Relaxed structures from a DFT study of the reaction Sb (adatom) + Si (top layer) → Sb (top layer) + Si (adatom) (an adatom's exchange into the top layer) on clean Si(001)-2×1

They can include metastable forms and reference structures, such as a clean host or a free molecule. Learned potentials proposed many of the starting structures, and made any amorphous part.

A slab (H32SbSi112, net moment 1 μB), relaxed in r2SCAN+rVV10 with the first 64 atoms held:
145
Lattice="15.3748 0 0 0 15.3748 0 0 0 25" pbc="T T F"
H 1.922 0.789 6
H 5.766 0.789 6
H 9.609 0.789 6
H 13.453 0.789 6
H 1.922 3.055 6
H 5.766 3.055 6
H 9.609 3.055 6
H 13.453 3.055 6
H 1.922 4.633 6
H 5.766 4.633 6
H 9.609 4.633 6
H 13.453 4.633 6
H 1.922 6.899 6
H 5.766 6.899 6
H 9.609 6.899 6
H 13.453 6.899 6
H 1.922 8.476 6
H 5.766 8.476 6
H 9.609 8.476 6
H 13.453 8.476 6
H 1.922 10.742 6
H 5.766 10.742 6
H 9.609 10.742 6
H 13.453 10.742 6
H 1.922 12.32 6
H 5.766 12.32 6
H 9.609 12.32 6
H 13.453 12.32 6
H 1.922 14.586 6
H 5.766 14.586 6
H 9.609 14.586 6
H 13.453 14.586 6
Si 1.922 1.922 6.968
Si 5.766 1.922 6.968
Si 9.609 1.922 6.968
Si 13.453 1.922 6.968
Si 1.922 5.766 6.968
Si 5.766 5.766 6.968
Si 9.609 5.766 6.968
Si 13.453 5.766 6.968
Si 1.922 9.609 6.968
Si 5.766 9.609 6.968
Si 9.609 9.609 6.968
Si 13.453 9.609 6.968
Si 1.922 13.453 6.968
Si 5.766 13.453 6.968
Si 9.609 13.453 6.968
Si 13.453 13.453 6.968
Si 0 1.922 8.327
Si 3.844 1.922 8.327
Si 7.687 1.922 8.327
Si 11.531 1.922 8.327
Si 0 5.766 8.327
Si 3.844 5.766 8.327
Si 7.687 5.766 8.327
Si 11.531 5.766 8.327
Si 0 9.609 8.327
Si 3.844 9.609 8.327
Si 7.687 9.609 8.327
Si 11.531 9.609 8.327
Si 0 13.453 8.327
Si 3.844 13.453 8.327
Si 7.687 13.453 8.327
Si 11.531 13.453 8.327
Si 3.874 0.003 9.694
Si 7.633 0.004 9.693
Si 11.536 0.006 9.697
Si 3.887 3.832 9.66
Si 7.674 3.842 9.681
Si 11.585 3.842 9.685
Si 15.36 3.841 9.679
Si 3.846 7.698 9.667
Si 7.637 7.687 9.678
Si 11.556 7.691 9.682
Si 15.319 7.691 9.675
Si 3.913 11.528 9.689
Si 7.674 11.528 9.693
Si 11.574 11.523 9.702
Si 15.356 11.532 9.686
Si 15.319 15.373 9.676
Si 1.897 0 10.938
Si 1.95 3.842 10.938
Si 1.892 7.689 10.941
Si 9.593 7.695 10.947
Si 1.953 11.533 10.94
Si 9.572 0.026 10.984
Si 9.634 3.848 10.96
Si 9.618 11.506 10.992
Si 5.767 3.806 11.088
Si 13.484 3.84 11.127
Si 5.725 7.715 11.091
Si 13.441 7.7 11.129
Si 13.478 11.532 11.143
Si 13.434 15.367 11.127
Si 5.755 0.009 11.165
Si 5.804 11.525 11.156
Si 1.927 1.921 12.265
Si 9.559 1.959 12.328
Si 1.943 5.764 12.264
Si 9.683 5.778 12.26
Si 1.927 9.612 12.266
Si 9.611 9.57 12.331
Si 1.925 13.455 12.267
Si 9.6 13.456 12.284
Si 5.698 5.76 12.393
Si 13.486 1.912 12.526
Si 13.51 5.769 12.512
Si 5.782 1.939 12.582
Si 5.775 9.59 12.566
Si 13.46 9.614 12.554
Si 5.773 13.451 12.563
Si 13.457 13.458 12.55
Si 7.726 5.755 13.546
Si 11.494 5.766 13.737
Si 0.12 1.807 13.806
Si 11.462 1.944 13.768
Si 3.74 2.035 13.8
Si 3.772 5.659 13.79
Si 0.133 5.871 13.794
Si 0.115 9.497 13.804
Si 3.741 9.719 13.801
Si 11.429 9.685 13.796
Si 3.739 13.348 13.805
Si 11.425 13.367 13.801
Si 7.796 13.547 13.827
Si 0.111 13.559 13.803
Si 7.792 1.942 13.902
Si 7.783 9.466 13.886
Si 2.859 0.005 14.54
Si 1.011 3.84 14.528
Si 2.878 7.681 14.529
Si 0.995 11.527 14.537
Si 8.706 11.516 14.574
Si 10.504 15.361 14.558
Si 10.811 3.87 14.902
Si 8.44 3.974 15.016
Si 8.474 7.493 15.065
Si 8.292 0.023 15.248
Si 10.929 11.53 15.2
Si 3.238 3.853 15.256
Si 0.651 7.68 15.259
Si 3.22 11.532 15.263
Si 0.634 15.37 15.269
Sb 11.09 7.687 15.429
Si 7.132 5.744 15.891
